Relaxed structures: ScIr2Ga4

One point defect at a time was put into ScIr2Ga4: Ga vacancy (11-fold site); Ir-on-Ga antisite (10-fold site). The perfect cell has 49 atoms. Its lattice was held, and the atoms relaxed.

A neutral Ga vacancy (11-fold site) in ScIr2Ga4 (R-3m), 49-atom cell, relaxed in r2SCAN:
{"group": "R3", "cell": {"a": 11.429, "c": 20.824}, "sites": [["Ga", "3a", 0, 0, 0.3929], ["Ga", "3a", 0, 0, 0.6108], ["Ga", "3a", 0, 0, 0.8682], ["Ga", "9b", 0.0425, 0.8089, 0.5316], ["Ga", "9b", 0.0467, 0.8143, 0.0717], ["Ga", "9b", 0.0495, 0.8145, 0.8002], ["Ga", "9b", 0.0521, 0.8118, 0.2733], ["Ga", "9b", 0.1378, 0.43, 0.1341], ["Ga", "9b", 0.1443, 0.4342, 0.6037], ["Ga", "9b", 0.1484, 0.4282, 0.3891], ["Ga", "9b", 0.1586, 0.4477, 0.8623], ["Ir", "3a", 0, 0, 0.2612], ["Ir", "3a", 0, 0, 0.7448], ["Ir", "9b", 0.0445, 0.8071, 0.4111], ["Ir", "9b", 0.0458, 0.8057, 0.9194], ["Ir", "9b", 0.1358, 0.42, 0.7436], ["Ir", "9b", 0.1414, 0.4314, 0.2548], ["Sc", "3a", 0, 0, 0.0093], ["Sc", "9b", 0.0538, 0.8056, 0.6657], ["Sc", "9b", 0.1452, 0.4231, 0.9989]]}

A neutral Ga vacancy (11-fold site) in ScIr2Ga4 (R-3m), 49-atom cell, relaxed in PBEsol:
{"group": "R3", "cell": {"a": 11.398, "c": 20.7}, "sites": [["Ga", "3a", 0, 0, 0.3926], ["Ga", "3a", 0, 0, 0.6114], ["Ga", "3a", 0, 0, 0.8686], ["Ga", "9b", 0.0423, 0.8084, 0.5317], ["Ga", "9b", 0.0468, 0.8144, 0.0702], ["Ga", "9b", 0.0498, 0.8146, 0.8003], ["Ga", "9b", 0.0522, 0.8117, 0.2745], ["Ga", "9b", 0.1372, 0.4296, 0.1339], ["Ga", "9b", 0.144, 0.4339, 0.6047], ["Ga", "9b", 0.1488, 0.4282, 0.3884], ["Ga", "9b", 0.1599, 0.4489, 0.8621], ["Ir", "3a", 0, 0, 0.2614], ["Ir", "3a", 0, 0, 0.7447], ["Ir", "9b", 0.0444, 0.8071, 0.4106], ["Ir", "9b", 0.0457, 0.8056, 0.9204], ["Ir", "9b", 0.1355, 0.4195, 0.7429], ["Ir", "9b", 0.1415, 0.4314, 0.2552], ["Sc", "3a", 0, 0, 0.009], ["Sc", "9b", 0.054, 0.8062, 0.6658], ["Sc", "9b", 0.1451, 0.4235, 0.9988]]}

A neutral Ir-on-Ga antisite (10-fold site) in ScIr2Ga4 (R-3m), 49-atom cell, relaxed in r2SCAN:
{"group": "R3", "cell": {"a": 11.429, "c": 20.824}, "sites": [["Ga", "3a", 0, 0, 0.0358], ["Ga", "3a", 0, 0, 0.2946], ["Ga", "3a", 0, 0, 0.5638], ["Ga", "9b", 0.0452, 0.809, 0.4891], ["Ga", "9b", 0.0487, 0.8082, 0.6964], ["Ga", "9b", 0.0489, 0.8128, 0.2295], ["Ga", "9b", 0.0517, 0.81, 0.9618], ["Ga", "9b", 0.139, 0.4246, 0.2937], ["Ga", "9b", 0.1402, 0.4289, 0.0383], ["Ga", "9b", 0.1411, 0.4287, 0.8203], ["Ga", "9b", 0.1485, 0.4338, 0.5624], ["Ir", "3a", 0, 0, 0.1729], ["Ir", "3a", 0, 0, 0.6842], ["Ir", "3a", 0, 0, 0.8286], ["Ir", "9b", 0.0455, 0.8092, 0.3503], ["Ir", "9b", 0.0498, 0.8036, 0.8412], ["Ir", "9b", 0.1395, 0.4292, 0.1736], ["Ir", "9b", 0.142, 0.4296, 0.6829], ["Sc", "3a", 0, 0, 0.4297], ["Sc", "9b", 0.045, 0.8067, 0.0957], ["Sc", "9b", 0.1533, 0.4399, 0.4282]]}

A neutral Ir-on-Ga antisite (10-fold site) in ScIr2Ga4 (R-3m), 49-atom cell, relaxed in PBEsol:
{"group": "R3", "cell": {"a": 11.398, "c": 20.7}, "sites": [["Ga", "3a", 0, 0, 0.0361], ["Ga", "3a", 0, 0, 0.2947], ["Ga", "3a", 0, 0, 0.5639], ["Ga", "9b", 0.0448, 0.8089, 0.488], ["Ga", "9b", 0.0487, 0.808, 0.698], ["Ga", "9b", 0.0492, 0.8127, 0.2293], ["Ga", "9b", 0.0514, 0.8101, 0.9617], ["Ga", "9b", 0.1393, 0.4252, 0.2941], ["Ga", "9b", 0.1398, 0.4291, 0.0391], ["Ga", "9b", 0.1412, 0.4287, 0.8193], ["Ga", "9b", 0.149, 0.4344, 0.5622], ["Ir", "3a", 0, 0, 0.1724], ["Ir", "3a", 0, 0, 0.6851], ["Ir", "3a", 0, 0, 0.8287], ["Ir", "9b", 0.0447, 0.809, 0.3508], ["Ir", "9b", 0.0498, 0.8035, 0.8403], ["Ir", "9b", 0.1392, 0.4293, 0.1733], ["Ir", "9b", 0.1419, 0.4295, 0.6834], ["Sc", "3a", 0, 0, 0.4297], ["Sc", "9b", 0.0454, 0.8075, 0.0954], ["Sc", "9b", 0.1533, 0.4399, 0.4284]]}
